Relaxed point defects in BiTaO4 (Pnna)

Each is one defect in a periodic cell, named by the atoms that it adds and removes. Nearby atoms may have rearranged, and its site needn't be the most stable one. Unless it was free, the lattice is the bulk crystal's, which may come from another functional.

One interstitial H atom (Bi32HO128Ta32, charge +1), relaxed in r2SCAN:
193
Lattice="11.3192 0 9.9692 -11.3192 0 9.9692 0 -11.8009 9.9692" pbc="T T T"
Bi -1.415 -0.022 3.872
Bi 4.233 -0.004 3.855
O -3.299 -1.173 4.558
O 2.354 -1.17 4.562
O -2.016 -3.631 4.996
O 0.8 -3.633 5.024
O -0.477 -1.165 5.432
Bi -4.249 -0.003 6.095
Ta -0.758 -2.955 6.245
Bi 1.392 -5.891 6.404
O -0.436 -4.675 7.228
O -4.839 -2.306 7.44
O 0.885 -2.285 7.403
O -1.995 -2.29 7.533
O 3.726 -2.247 7.465
O -3.318 -4.749 7.902
O 2.406 -4.711 7.881
O 0.449 -7.048 7.952
Bi -1.492 -6.001 8.618
Ta 2.282 -2.843 8.574
Ta 0.759 -8.863 8.727
Ta -3.589 -2.957 8.721
Bi -7.08 -0.016 8.847
Bi -1.417 -0.008 8.855
Bi 9.898 -0.008 8.854
H 0.155 -3.919 9.013
O 0.466 -10.651 9.536
O -8.969 -1.164 9.528
O -3.303 -1.162 9.539
O 8.013 -1.162 9.525
O 2.362 -1.137 9.523
O 0.71 -3.645 9.773
O -0.824 -8.213 9.941
O -7.679 -3.609 9.933
O -2.009 -3.609 9.945
O 2.007 -8.2 10.01
O -4.843 -3.599 10.003
O 3.594 -3.571 9.966
O 6.45 -3.596 9.965
O -6.142 -1.16 10.407
O -0.47 -1.163 10.407
O 5.193 -1.146 10.404
Bi -9.91 -0.011 11.08
Bi -4.25 0 11.079
Bi 7.087 -0.012 11.087
Ta -2.073 -8.861 11.228
Ta 3.598 -8.871 11.207
Ta -6.432 -2.957 11.21
Ta -0.788 -2.933 11.245
Ta 4.914 -2.944 11.217
Bi 1.453 -5.956 11.348
Bi -4.253 -5.898 11.346
Bi 7.086 -5.908 11.34
O -2.359 -7.058 12.024
O 3.312 -7.078 12.036
O -6.132 -4.745 12.033
O -0.452 -4.742 11.994
O 5.192 -4.749 12.007
O 0.882 -2.39 12.308
O -3.654 -9.498 12.423
O 2.017 -9.514 12.427
O -10.511 -2.306 12.437
O -4.845 -2.303 12.431
O 6.493 -2.318 12.423
O -0.816 -9.512 12.492
O 4.849 -9.52 12.479
O -7.683 -2.317 12.497
O -2.019 -2.268 12.495
O 3.678 -2.299 12.506
O 9.315 -2.319 12.512
O 0.477 -7.072 12.88
O 6.134 -7.07 12.874
O -5.183 -7.049 12.906
O 2.379 -4.773 12.898
O 8.022 -4.76 12.905
O -8.965 -4.75 12.903
O -3.277 -4.725 12.863
Bi -7.077 -5.909 13.58
Bi -1.397 -5.896 13.551
Bi 4.267 -5.905 13.571
Ta 0.764 -8.869 13.706
Ta 6.425 -8.861 13.695
Ta -4.9 -8.849 13.712
Ta -9.267 -2.958 13.713
Ta 2.09 -2.971 13.69
Ta 7.735 -2.965 13.711
Ta -3.575 -2.941 13.682
O 0.47 -10.659 14.51
O 6.126 -10.656 14.502
O -5.188 -10.648 14.513
O -3.301 -1.164 14.52
O 2.33 -1.155 14.472
O -6.476 -8.2 14.926
O -0.813 -8.205 14.915
O 4.845 -8.21 14.913
O -7.674 -3.606 14.928
O -4.835 -3.648 14.949
O -2.016 -3.599 14.907
O 0.806 -3.588 14.943
O 3.639 -3.598 14.918
O -3.644 -8.205 14.989
O 2.014 -8.217 14.985
O 7.672 -8.212 14.97
O 6.471 -3.61 14.982
O -6.108 -1.182 15.335
O -2.359 -10.654 15.38
O 3.312 -10.658 15.392
O -0.476 -1.156 15.372
O 5.18 -1.158 15.379
Bi 1.414 -11.794 16.071
Ta -6.327 -2.995 16.107
Bi -4.254 -0.001 16.055
Bi 1.413 -0.017 16.05
Ta -7.733 -8.858 16.196
Ta -2.057 -8.866 16.194
Ta 3.596 -8.856 16.194
Ta 9.25 -8.857 16.183
Ta -0.76 -2.952 16.186
Ta 4.896 -2.946 16.197
Bi -4.216 -5.944 16.33
Bi 1.421 -5.91 16.319
Bi 7.055 -5.879 16.307
O -8.035 -7.057 17.014
O -2.349 -7.072 17.018
O 3.306 -7.061 17.002
O 8.96 -7.043 16.957
O -6.115 -4.752 17.002
O -0.466 -4.752 16.987
O 5.178 -4.744 17.004
O -9.313 -9.497 17.413
O -3.641 -9.51 17.411
O 2.025 -9.507 17.418
O 7.676 -9.492 17.409
O -4.811 -2.311 17.371
O 0.821 -2.31 17.395
O -6.48 -9.506 17.471
O -0.804 -9.515 17.467
O 4.847 -9.509 17.482
O 10.498 -9.487 17.473
O -2.002 -2.31 17.473
O 3.644 -2.302 17.474
O -5.189 -7.071 17.871
O 0.479 -7.065 17.865
O 6.133 -7.051 17.867
O -3.291 -4.758 17.877
O 2.354 -4.751 17.873
Bi -7.056 -5.923 18.546
Bi -1.397 -5.901 18.552
Bi 4.239 -5.9 18.554
Ta -4.895 -8.868 18.689
Ta 0.768 -8.854 18.69
Ta 6.432 -8.829 18.684
Ta -3.585 -2.961 18.678
Ta 2.062 -2.957 18.683
Bi 4.295 -11.718 18.83
O -5.193 -10.656 19.496
O 0.474 -10.647 19.506
O 6.146 -10.631 19.516
O -6.48 -8.207 19.896
O -0.817 -8.204 19.893
O 4.852 -8.198 19.907
O -2.027 -3.604 19.913
O -3.65 -8.207 19.966
O 2.017 -8.197 19.967
O 7.689 -8.181 19.953
O 0.808 -3.6 19.963
O -8.026 -10.654 20.36
O -2.362 -10.652 20.367
O 3.307 -10.635 20.378
O 8.956 -10.649 20.369
O -0.482 -1.161 20.375
Bi 1.422 -11.789 21.049
Ta -2.064 -8.859 21.174
Ta 3.596 -8.836 21.188
Ta -0.766 -2.96 21.182
Bi 1.418 -5.893 21.31
O -2.355 -7.065 21.989
O 3.302 -7.052 21.998
O -0.471 -4.754 21.988
O -3.639 -9.512 22.392
O 2.017 -9.51 22.391
O -0.812 -9.511 22.451
O 4.842 -9.493 22.466
O 0.473 -7.065 22.846
Bi -1.405 -5.92 23.539
Ta 0.769 -8.849 23.668
Bi -1.415 -11.771 23.806
Bi 4.243 -11.797 23.797
O 0.466 -10.645 24.484
O -0.818 -8.211 24.873
O 2.016 -8.199 24.945
O 3.296 -10.649 25.35
O -2.365 -10.652 25.357

One interstitial S atom (Bi16O64STa16, charge -2), loosely relaxed in r2SCAN:
97
Lattice="11.3192 0 0 5.6596 0 -9.9692 0 11.8009 0" pbc="T T T"
O 6.475 8.132 -9.954
O 13.24 3.522 -9.911
O 12.121 8.159 -9.923
O 7.556 3.466 -9.827
O 10.856 10.633 -9.594
O 16.496 10.57 -9.636
O 8.981 1.028 -9.464
O 14.652 1.134 -9.467
Bi 12.702 11.759 -8.873
S 9.863 5.238 -8.841
Bi 7.078 11.731 -8.844
Ta 14.904 2.983 -8.73
Ta 16.195 8.841 -8.737
Ta 10.563 8.882 -8.718
Ta 9.123 2.869 -8.636
Bi 12.645 5.968 -8.573
Bi 7.012 5.835 -8.508
O 14.614 4.801 -7.992
O 5.151 7.099 -7.843
O 11.01 7.354 -7.604
O 6.473 9.504 -7.563
O 12.168 9.711 -7.562
O 7.725 1.841 -7.456
O 4.958 2.422 -7.532
O 9.281 9.616 -7.498
O 14.962 9.59 -7.507
O 10.541 2.416 -7.445
O 13.399 2.374 -7.42
O 8.152 4.146 -7.274
O 7.993 7.085 -7.062
O 13.693 7.186 -7.128
O 5.931 4.85 -6.91
O 11.948 4.868 -6.823
Bi 4.122 5.931 -6.35
Bi 9.84 5.884 -6.392
Ta 6.586 3.055 -6.346
Ta 7.748 8.907 -6.273
Ta 13.372 8.924 -6.284
Ta 12.082 2.998 -6.198
Bi 9.874 0.01 -6.133
Bi 4.27 0.095 -6.138
O 6.126 1.237 -5.461
O 8.003 10.701 -5.456
O 13.684 10.712 -5.458
O 11.768 1.183 -5.418
O 4.858 3.565 -5.072
O 9.323 8.232 -5.076
O 3.653 8.303 -5.106
O 10.468 3.615 -4.991
O 6.502 8.324 -4.998
O 12.153 8.289 -4.98
O 7.587 3.556 -4.795
O 13.292 3.577 -4.836
O 3.245 1.194 -4.621
O 8.957 1.177 -4.587
O 5.155 10.724 -4.561
O 10.81 10.667 -4.545
Bi 12.72 0.026 -3.905
Bi 7.055 0.155 -3.89
Ta 3.67 2.942 -3.785
Ta 10.565 8.843 -3.766
Ta 4.917 8.907 -3.821
Ta 9.245 2.922 -3.684
Bi 7.142 5.817 -3.641
Bi 12.728 5.8 -3.648
O 5.227 7.026 -3.208
O 3.309 4.712 -2.959
O 10.826 7.018 -2.996
O 8.987 4.702 -2.854
O 4.977 2.128 -2.676
O 7.76 2.201 -2.481
O 10.578 2.222 -2.514
O 3.661 9.406 -2.479
O 9.287 9.429 -2.471
O 6.451 9.455 -2.5
O 12.11 9.479 -2.52
O 2.111 2.253 -2.432
O 6.135 4.662 -2.142
O 11.829 4.703 -2.062
O 2.33 7.045 -2.123
O 7.988 6.991 -2.02
Bi 4.275 6.043 -1.564
Bi 9.941 5.916 -1.355
Ta 0.77 2.88 -1.264
Ta 2.052 8.83 -1.256
Ta 7.724 8.814 -1.257
Ta 6.356 2.882 -1.243
Bi 4.245 0.028 -1.144
Bi 9.865 0.011 -1.101
O 6.248 0.964 -0.633
O 2.36 10.598 -0.483
O 0.444 1.107 -0.438
O 8.042 10.561 -0.372
O 4.731 3.088 -0.242
O 10.421 3.598 -0.132
O 9.3 8.125 -0.037
O 3.662 8.182 -0.009

One interstitial S atom (Bi16O64STa16), loosely relaxed in r2SCAN:
97
Lattice="11.3192 0 0 5.6596 0 -9.9692 0 11.8009 0" pbc="T T T"
O 10.566 3.573 -9.909
O 6.498 8.195 -9.877
O 9.312 8.163 -9.928
O 12.134 8.167 -9.947
O 14.958 8.18 -9.925
O 13.19 3.576 -9.823
O 6.523 4.076 -9.795
O 14.595 1.066 -9.476
O 10.847 10.613 -9.527
O 16.523 10.644 -9.514
O 9.022 1.154 -9.436
Bi 7.08 0.087 -8.835
Ta 14.858 2.918 -8.829
Bi 12.701 11.785 -8.823
Ta 10.594 8.825 -8.679
Ta 16.234 8.852 -8.708
Bi 12.777 5.878 -8.62
Ta 9.443 2.898 -8.502
Bi 7.141 6.089 -8.442
O 14.729 4.764 -8.026
O 10.892 7.02 -7.902
O 5.229 7.098 -7.815
O 4.975 2.398 -7.664
O 9.066 4.661 -7.702
O 7.735 2.36 -7.556
O 6.532 9.506 -7.479
O 12.182 9.497 -7.522
O 10.724 2.072 -7.411
O 13.464 2.288 -7.429
O 9.369 9.459 -7.377
O 15.014 9.511 -7.392
O 11.853 4.671 -7.087
O 6.182 4.827 -6.95
O 13.677 7.04 -7.018
O 8.131 7.049 -6.815
Bi 4.232 5.846 -6.361
Ta 6.375 2.971 -6.313
Bi 10.046 5.888 -6.272
Ta 12.187 2.926 -6.182
Ta 7.757 8.882 -6.173
Ta 13.424 8.853 -6.216
Bi 4.218 11.769 -6.137
Bi 10.008 11.742 -6.031
O 6.151 1.142 -5.546
O 8.061 10.662 -5.381
O 13.683 10.666 -5.436
O 11.869 1.175 -5.312
O 4.824 3.509 -5.092
O 10.493 3.58 -5.118
O 7.643 3.58 -4.975
O 13.387 3.715 -4.958
O 3.63 8.205 -4.962
O 6.482 8.234 -4.918
O 9.309 8.29 -4.879
O 12.134 8.28 -4.939
O 8.908 1.189 -4.667
O 3.365 1.16 -4.568
O 5.181 10.657 -4.572
O 10.872 10.711 -4.381
Bi 7.044 0.05 -3.928
Ta 9.185 2.972 -3.868
Bi 12.835 0.04 -3.782
Ta 3.571 2.963 -3.73
Ta 4.915 8.865 -3.717
Ta 10.603 8.875 -3.661
Bi 7.071 5.926 -3.622
Bi 12.838 5.971 -3.631
O 3.413 4.807 -3.003
O 8.99 4.773 -3.037
O 5.226 7.09 -2.935
O 10.929 7.081 -2.903
O 10.514 2.134 -2.694
O 1.931 2.25 -2.715
O 7.714 2.339 -2.508
O 6.514 9.526 -2.516
O 4.805 2.347 -2.411
O 3.687 9.499 -2.392
O 12.186 9.502 -2.44
O 11.715 4.662 -2.348
O 9.375 9.525 -2.321
O 6.186 4.736 -2.056
O 8.061 7.054 -2.07
O 2.386 7.046 -1.984
Ta 11.821 2.876 -1.472
Bi 9.953 5.833 -1.444
Ta 6.411 2.944 -1.26
Bi 4.286 5.955 -1.338
Ta 7.733 8.82 -1.24
Ta 2.11 8.867 -1.179
Bi 4.245 0.01 -1.066
Bi 9.836 11.685 -1.099
O 6.157 1.111 -0.472
O 0.521 1.194 -0.476
O 10.045 3.408 -0.483
O 8.008 10.601 -0.372
S 2.44 3.962 -0.324
O 2.378 10.648 -0.347

One interstitial S atom (Bi16O64STa16, charge +2), loosely relaxed in r2SCAN:
97
Lattice="11.3192 0 0 5.6596 0 -9.9692 0 11.8009 0" pbc="T T T"
O 16.252 3.441 -9.916
O 7.417 3.5 -9.876
O 13.319 3.572 -9.885
O 9.198 8.16 -9.853
O 8.934 1.196 -9.566
O 10.813 10.626 -9.552
O 16.482 10.639 -9.583
O 14.593 1.121 -9.482
S 6.13 3.985 -9.002
Bi 7.047 0.001 -8.918
Bi 7.298 6.476 -8.793
Bi 12.65 11.691 -8.808
Ta 10.544 8.852 -8.687
Ta 16.168 8.885 -8.745
Ta 14.599 2.832 -8.553
Ta 9.321 2.924 -8.639
Bi 12.769 5.949 -8.564
O 9.03 4.75 -7.99
O 5.306 7.105 -7.963
O 14.769 4.723 -7.939
O 10.895 7.066 -7.885
O 12.158 9.521 -7.553
O 10.606 2.282 -7.484
O 6.5 9.538 -7.541
O 14.964 9.503 -7.451
O 13.296 2.239 -7.361
O 4.767 2.278 -7.404
O 7.797 2.306 -7.44
O 9.355 9.556 -7.369
O 13.725 7.079 -7.056
O 11.853 4.741 -7.011
O 8.128 7.175 -6.99
O 6.339 4.969 -6.719
Ta 6.356 3.049 -6.41
Bi 9.905 5.885 -6.382
Bi 4.382 5.957 -6.374
Ta 13.372 8.841 -6.221
Ta 7.718 8.938 -6.208
Bi 4.278 0.028 -6.139
Ta 11.991 2.997 -6.057
Bi 9.882 11.783 -6.072
O 6.113 1.223 -5.468
O 13.658 10.664 -5.491
O 7.995 10.694 -5.385
O 11.752 1.183 -5.341
O 10.426 3.618 -5.05
O 4.812 3.656 -5.087
O 6.438 8.202 -4.994
O 12.088 8.208 -4.984
O 3.606 8.256 -4.99
O 7.584 3.54 -4.903
O 9.24 8.237 -4.921
O 13.298 3.6 -4.843
O 3.307 1.184 -4.616
O 8.929 1.161 -4.55
O 10.831 10.644 -4.522
O 5.162 10.665 -4.546
Bi 7.003 0.104 -3.892
Bi 12.762 11.737 -3.902
Ta 3.674 2.945 -3.799
Ta 9.042 2.984 -3.807
Ta 4.931 8.859 -3.771
Bi 7.076 5.915 -3.665
Ta 10.538 8.85 -3.721
Bi 12.788 5.889 -3.552
O 5.202 7.028 -2.987
O 3.329 4.683 -2.866
O 8.989 4.751 -2.944
O 10.889 7.061 -2.888
O 10.516 2.229 -2.61
O 4.956 2.257 -2.555
O 6.505 9.488 -2.554
O 12.189 9.506 -2.569
O 2.15 2.178 -2.527
O 7.74 2.288 -2.434
O 3.716 9.462 -2.396
O 9.357 9.508 -2.365
O 6.188 4.723 -2.075
O 11.811 4.652 -2.062
O 8.031 7.053 -2.079
O 2.388 7.029 -1.985
Ta 11.999 2.742 -1.605
Bi 4.33 5.88 -1.384
Bi 9.87 5.962 -1.392
Ta 7.697 8.828 -1.252
Ta 2.119 8.892 -1.314
Ta 6.374 2.931 -1.235
Bi 4.243 0.032 -1.125
Bi 9.796 11.743 -1.135
O 0.453 1.089 -0.567
O 6.117 1.146 -0.411
O 7.986 10.595 -0.379
O 2.374 10.654 -0.446
O 4.769 3.57 -0.127
O 9.27 8.13 -0.006
O 6.415 8.179 -0.002
O 0.806 8.259 -0.016

One interstitial S atom (Bi16O64STa16, charge +4), loosely relaxed in r2SCAN:
97
Lattice="11.3192 0 0 5.6596 0 -9.9692 0 11.8009 0" pbc="T T T"
O 13.315 3.543 -9.834
O 16.29 3.515 -9.76
O 9.146 8.2 -9.774
O 7.311 3.582 -9.735
O 8.879 1.268 -9.619
O 14.579 1.149 -9.49
O 10.77 10.671 -9.497
O 16.457 10.653 -9.547
S 6.101 4.4 -9.184
Bi 7.587 6.734 -8.967
Bi 7.048 0.029 -8.927
Bi 12.636 11.746 -8.823
Ta 16.182 8.879 -8.733
Ta 9.329 2.942 -8.607
Bi 12.745 5.866 -8.576
Ta 10.586 8.884 -8.643
Ta 14.641 2.799 -8.48
O 5.344 7.074 -8.034
O 9.062 4.723 -7.926
O 14.674 4.711 -7.897
O 10.884 7.062 -7.892
O 6.159 4.371 -7.676
O 10.629 2.254 -7.508
O 6.522 9.507 -7.529
O 12.187 9.501 -7.544
O 4.832 2.164 -7.413
O 7.791 2.205 -7.43
O 15.002 9.459 -7.383
O 13.327 2.2 -7.317
O 9.372 9.509 -7.304
O 11.846 4.72 -7.013
O 13.741 7.035 -7.038
O 8.074 7.112 -6.953
Bi 4.295 6.064 -6.475
Ta 6.388 2.725 -6.251
Bi 9.93 5.884 -6.35
Ta 13.363 8.822 -6.185
Ta 7.727 8.909 -6.189
Bi 4.222 11.702 -6.117
Bi 9.85 0.007 -6.043
Ta 11.992 2.996 -6.039
O 6.16 1.078 -5.394
O 13.671 10.613 -5.417
O 11.73 1.177 -5.344
O 8.004 10.638 -5.314
O 4.899 3.659 -5.153
O 10.416 3.602 -5.066
O 7.6 3.639 -5.019
O 3.606 8.153 -4.975
O 6.423 8.171 -4.983
O 12.072 8.18 -4.987
O 13.318 3.61 -4.86
O 9.217 8.174 -4.885
O 3.324 1.183 -4.616
O 8.892 1.169 -4.512
O 5.168 10.627 -4.515
O 10.834 10.637 -4.54
Bi 12.731 11.768 -3.88
Ta 3.706 2.959 -3.843
Ta 9.037 2.991 -3.803
Ta 4.939 8.801 -3.767
Bi 7.03 11.712 -3.76
Bi 7.084 5.942 -3.654
Ta 10.506 8.859 -3.722
Bi 12.784 5.907 -3.503
O 8.987 4.791 -2.994
O 3.375 4.715 -2.923
O 5.228 7.042 -2.929
O 10.901 7.107 -2.843
O 4.948 2.308 -2.561
O 10.511 2.314 -2.595
O 6.533 9.514 -2.59
O 12.189 9.551 -2.613
O 2.156 2.245 -2.533
O 7.709 2.356 -2.467
O 3.737 9.462 -2.392
O 9.347 9.551 -2.371
O 8.027 7.09 -2.087
O 11.83 4.679 -1.99
O 6.215 4.76 -2.033
O 2.387 7.06 -1.947
Ta 12.011 2.763 -1.579
Bi 4.355 5.829 -1.378
Bi 9.835 5.998 -1.399
Ta 2.13 8.967 -1.386
Ta 6.387 2.958 -1.205
Ta 7.689 8.849 -1.228
Bi 4.231 0.086 -1.122
Bi 9.795 11.746 -1.114
O 0.436 1.129 -0.549
O 2.359 10.702 -0.491
O 6.111 1.162 -0.426
O 7.958 10.63 -0.398
O 4.753 3.588 -0.119
O 6.367 8.225 -0.029
O 9.253 8.171 0
O 0.821 8.331 -0.027

One interstitial S atom (Bi16O64STa16, charge -1, atomic moments summing to 0.8 μB), loosely relaxed in r2SCAN:
97
Lattice="11.3192 0 0 5.6596 0 -9.9692 0 11.8009 0" pbc="T T T"
O 12.112 8.165 -9.959
O 13.241 3.582 -9.883
O 7.537 3.473 -9.782
O 10.866 10.632 -9.608
O 16.493 10.576 -9.636
O 8.973 1.055 -9.471
O 14.635 1.151 -9.486
S 9.983 5.113 -8.961
Bi 7.064 11.702 -8.852
Bi 12.712 11.753 -8.86
Ta 14.917 2.981 -8.709
Ta 16.191 8.844 -8.745
Ta 10.563 8.867 -8.749
Ta 9.071 2.838 -8.569
Bi 12.699 5.947 -8.581
Bi 6.966 5.829 -8.509
O 14.619 4.784 -7.945
O 5.15 7.08 -7.863
O 10.956 7.269 -7.694
O 6.502 9.478 -7.605
O 12.158 9.65 -7.573
O 4.948 2.413 -7.501
O 9.304 9.61 -7.508
O 14.966 9.585 -7.511
O 7.695 1.846 -7.423
O 13.398 2.338 -7.425
O 10.53 2.398 -7.421
O 8.188 4.176 -7.243
O 8.036 7.055 -7.12
O 13.691 7.174 -7.111
O 5.931 4.841 -6.897
O 11.957 4.845 -6.836
Bi 9.852 5.845 -6.401
Ta 6.577 3.057 -6.303
Bi 4.125 5.95 -6.323
Ta 7.768 8.875 -6.305
Ta 13.376 8.923 -6.281
Ta 12.102 2.981 -6.204
Bi 9.889 0.005 -6.132
Bi 4.26 0.123 -6.129
O 8.015 10.678 -5.478
O 13.674 10.717 -5.467
O 6.12 1.239 -5.429
O 11.77 1.185 -5.399
O 9.33 8.181 -5.099
O 3.657 8.297 -5.122
O 4.879 3.552 -5.024
O 10.486 3.632 -4.98
O 6.507 8.315 -5.045
O 12.152 8.271 -4.988
O 7.601 3.543 -4.768
O 13.308 3.56 -4.84
O 3.273 1.178 -4.558
O 8.963 1.168 -4.569
O 5.173 10.713 -4.593
O 10.815 10.65 -4.563
Bi 12.722 0.012 -3.893
Bi 7.068 0.079 -3.924
Ta 3.658 2.954 -3.75
Ta 10.561 8.833 -3.783
Ta 4.919 8.907 -3.839
Ta 9.277 2.926 -3.699
Bi 12.704 5.795 -3.656
Bi 7.157 5.824 -3.642
O 5.24 7.021 -3.261
O 3.296 4.735 -2.961
O 10.818 7.013 -3.001
O 8.992 4.689 -2.844
O 4.925 2.204 -2.538
O 10.569 2.227 -2.49
O 3.663 9.403 -2.502
O 9.28 9.432 -2.5
O 6.459 9.453 -2.541
O 12.099 9.482 -2.538
O 7.762 2.21 -2.431
O 2.097 2.268 -2.415
O 2.316 7.065 -2.163
O 6.146 4.687 -2.123
O 11.829 4.71 -2.042
O 7.996 7 -2.033
Bi 4.267 6.1 -1.599
Bi 9.941 5.922 -1.356
Ta 6.432 2.915 -1.263
Ta 2.039 8.829 -1.275
Ta 7.723 8.826 -1.277
Ta 0.767 2.891 -1.238
Bi 4.241 0.031 -1.14
Bi 9.872 0.024 -1.113
O 6.142 1.104 -0.48
O 2.357 10.611 -0.505
O 0.437 1.114 -0.422
O 8.01 10.605 -0.429
O 4.677 3.29 -0.162
O 10.422 3.608 -0.107
O 0.798 8.12 -0.015
O 3.64 8.183 -0.031
O 9.287 8.153 -0.045

One interstitial S atom (Bi16O64STa16, charge +1, atomic moments summing to 0.8 μB), loosely relaxed in r2SCAN:
97
Lattice="11.3192 0 0 5.6596 0 -9.9692 0 11.8009 0" pbc="T T T"
O 9.274 8.14 -9.95
O 10.823 10.587 -9.577
O 16.53 10.639 -9.606
O 8.975 1.113 -9.505
O 14.655 1.143 -9.469
O 12.96 3.443 -9.537
S 16.609 4.021 -9.464
Bi 7.083 11.797 -8.883
Ta 16.248 8.858 -8.781
Bi 12.647 11.647 -8.843
Ta 9.238 2.935 -8.684
Ta 10.549 8.804 -8.716
Bi 7.192 6.05 -8.641
Bi 12.76 5.832 -8.535
Ta 14.626 2.782 -8.442
O 5.253 7.048 -7.977
O 9.034 4.737 -7.91
O 10.888 7.044 -7.874
O 14.592 4.66 -7.741
O 6.514 9.5 -7.552
O 12.197 9.506 -7.618
O 7.647 2.307 -7.55
O 15.011 9.475 -7.504
O 10.537 2.326 -7.445
O 9.338 9.505 -7.426
O 13.306 2.117 -7.275
O 4.737 2.21 -7.233
O 6.222 4.738 -7.087
O 13.758 7.047 -7.06
O 8.055 7.07 -6.988
O 11.84 4.748 -6.935
Bi 4.347 5.945 -6.375
Bi 9.911 5.913 -6.319
Ta 13.42 8.837 -6.288
Ta 6.423 2.942 -6.228
Ta 7.74 8.875 -6.227
Bi 4.334 11.797 -6.155
Ta 11.98 2.97 -6.057
Bi 9.868 0.04 -6.036
O 13.697 10.67 -5.551
O 6.19 1.148 -5.396
O 8.009 10.645 -5.368
O 11.731 1.166 -5.303
O 12.134 8.241 -5.06
O 10.469 3.591 -4.98
O 4.914 3.716 -5.017
O 3.642 8.248 -5.016
O 6.462 8.196 -4.984
O 9.303 8.204 -5.022
O 7.666 3.521 -4.901
O 13.328 3.549 -4.84
O 3.365 1.162 -4.636
O 10.88 10.637 -4.582
O 5.188 10.65 -4.509
O 8.969 1.142 -4.429
Bi 12.81 11.706 -3.931
Ta 3.721 2.916 -3.801
Ta 10.574 8.862 -3.78
Bi 7.037 11.763 -3.811
Ta 4.93 8.826 -3.75
Ta 9.203 2.946 -3.623
Bi 7.062 5.84 -3.608
Bi 12.845 5.86 -3.643
O 10.946 7.039 -3.086
O 9.003 4.806 -3.003
O 3.35 4.643 -2.872
O 5.192 7.023 -2.937
O 4.989 2.261 -2.554
O 6.519 9.509 -2.562
O 12.195 9.457 -2.586
O 2.255 2.068 -2.515
O 10.606 2.33 -2.452
O 9.362 9.492 -2.462
O 3.701 9.464 -2.419
O 7.808 2.379 -2.309
O 11.865 4.646 -2.164
O 8.042 7.083 -2.137
O 6.226 4.739 -1.956
O 2.396 7.006 -2.049
Ta 0.98 2.851 -1.462
Bi 9.935 6.077 -1.496
Bi 4.286 5.858 -1.35
Ta 2.107 8.825 -1.292
Ta 7.727 8.837 -1.257
Bi 9.887 0.035 -1.118
Ta 6.365 2.908 -1.131
Bi 4.217 11.78 -1.137
O 6.108 1.07 -0.461
O 0.475 1.213 -0.454
O 2.346 10.622 -0.454
O 8.027 10.629 -0.44
O 9.557 3.875 -0.269
O 4.706 3.547 -0.138
O 9.318 8.177 -0.071
O 2.056 3.576 -0.042
O 0.831 8.165 -0.02
O 6.456 8.173 -0.026

One interstitial S atom (Bi16O64STa16, charge +3, atomic moments summing to 0.8 μB), loosely relaxed in r2SCAN:
97
Lattice="11.3192 0 0 5.6596 0 -9.9692 0 11.8009 0" pbc="T T T"
O 16.253 3.595 -9.967
O 14.876 8.104 -9.879
O 6.462 8.186 -9.927
O 12.185 8.223 -9.908
O 10.725 3.56 -9.595
O 10.878 10.639 -9.573
O 16.501 10.609 -9.597
O 8.984 1.113 -9.463
O 14.677 1.168 -9.544
Bi 13.425 6.529 -9.069
Bi 12.771 0.013 -8.899
S 11.171 4.845 -8.873
Bi 7.03 11.698 -8.872
Ta 14.896 2.996 -8.709
Ta 10.521 8.863 -8.723
Ta 16.229 8.884 -8.689
Bi 7.009 5.89 -8.572
Ta 8.941 2.784 -8.46
O 14.691 4.793 -7.958
O 5.173 7.078 -7.876
O 8.909 4.69 -7.843
O 10.814 7.151 -7.833
O 13.268 2.311 -7.621
O 7.495 2.195 -7.467
O 11.682 4.584 -7.456
O 6.422 9.536 -7.492
O 9.217 9.533 -7.529
O 14.936 9.546 -7.466
O 12.084 9.557 -7.488
O 4.762 2.344 -7.363
O 10.359 2.225 -7.289
O 13.69 7.129 -7.064
O 6.117 4.766 -6.986
O 7.966 7.074 -7.044
Bi 4.209 5.913 -6.329
Bi 9.778 6.147 -6.292
Ta 12.069 2.822 -6.227
Ta 7.687 8.896 -6.208
Ta 13.365 8.917 -6.244
Bi 4.249 0.047 -6.087
Ta 6.269 3.019 -6.074
Bi 9.943 11.739 -6.131
O 11.88 1.112 -5.424
O 8.037 10.656 -5.436
O 13.699 10.655 -5.39
O 6.101 1.184 -5.349
O 13.345 3.62 -5.086
O 9.337 8.202 -5.115
O 7.716 3.575 -4.99
O 10.613 3.661 -5.025
O 3.631 8.191 -5.048
O 12.139 8.201 -4.961
O 4.846 3.643 -4.918
O 6.484 8.223 -4.924
O 9.014 1.158 -4.611
O 5.207 10.65 -4.571
O 3.326 1.163 -4.504
O 10.863 10.65 -4.518
Bi 7.11 0.021 -3.878
Ta 9.325 2.953 -3.835
Ta 10.607 8.844 -3.766
Ta 4.834 8.892 -3.777
Bi 12.778 11.763 -3.813
Ta 3.513 2.946 -3.654
Bi 12.706 5.881 -3.723
Bi 7.024 5.903 -3.529
O 8.946 4.707 -2.962
O 3.24 4.791 -3.012
O 10.813 7.008 -3.032
O 5.158 7.101 -2.918
O 7.689 2.241 -2.635
O 1.956 2.309 -2.591
O 10.488 2.308 -2.457
O 9.281 9.417 -2.494
O 3.584 9.54 -2.507
O 6.405 9.543 -2.509
O 12.087 9.48 -2.515
O 4.765 2.426 -2.329
O 11.827 4.725 -2.105
O 2.298 7.082 -2.147
O 6.089 4.733 -1.988
O 7.984 7.045 -1.995
Bi 9.98 5.812 -1.474
Ta 6.546 2.912 -1.352
Bi 4.111 6.008 -1.444
Ta 7.722 8.936 -1.361
Bi 9.929 0.077 -1.154
Ta 0.745 2.947 -1.216
Ta 2.048 8.841 -1.245
Bi 4.248 0.004 -1.096
O 0.508 1.125 -0.473
O 6.16 1.183 -0.478
O 8.053 10.653 -0.481
O 2.362 10.622 -0.448
O 7.794 3.597 -0.107
O 3.664 8.165 -0.102
O 2.124 3.524 -0.014
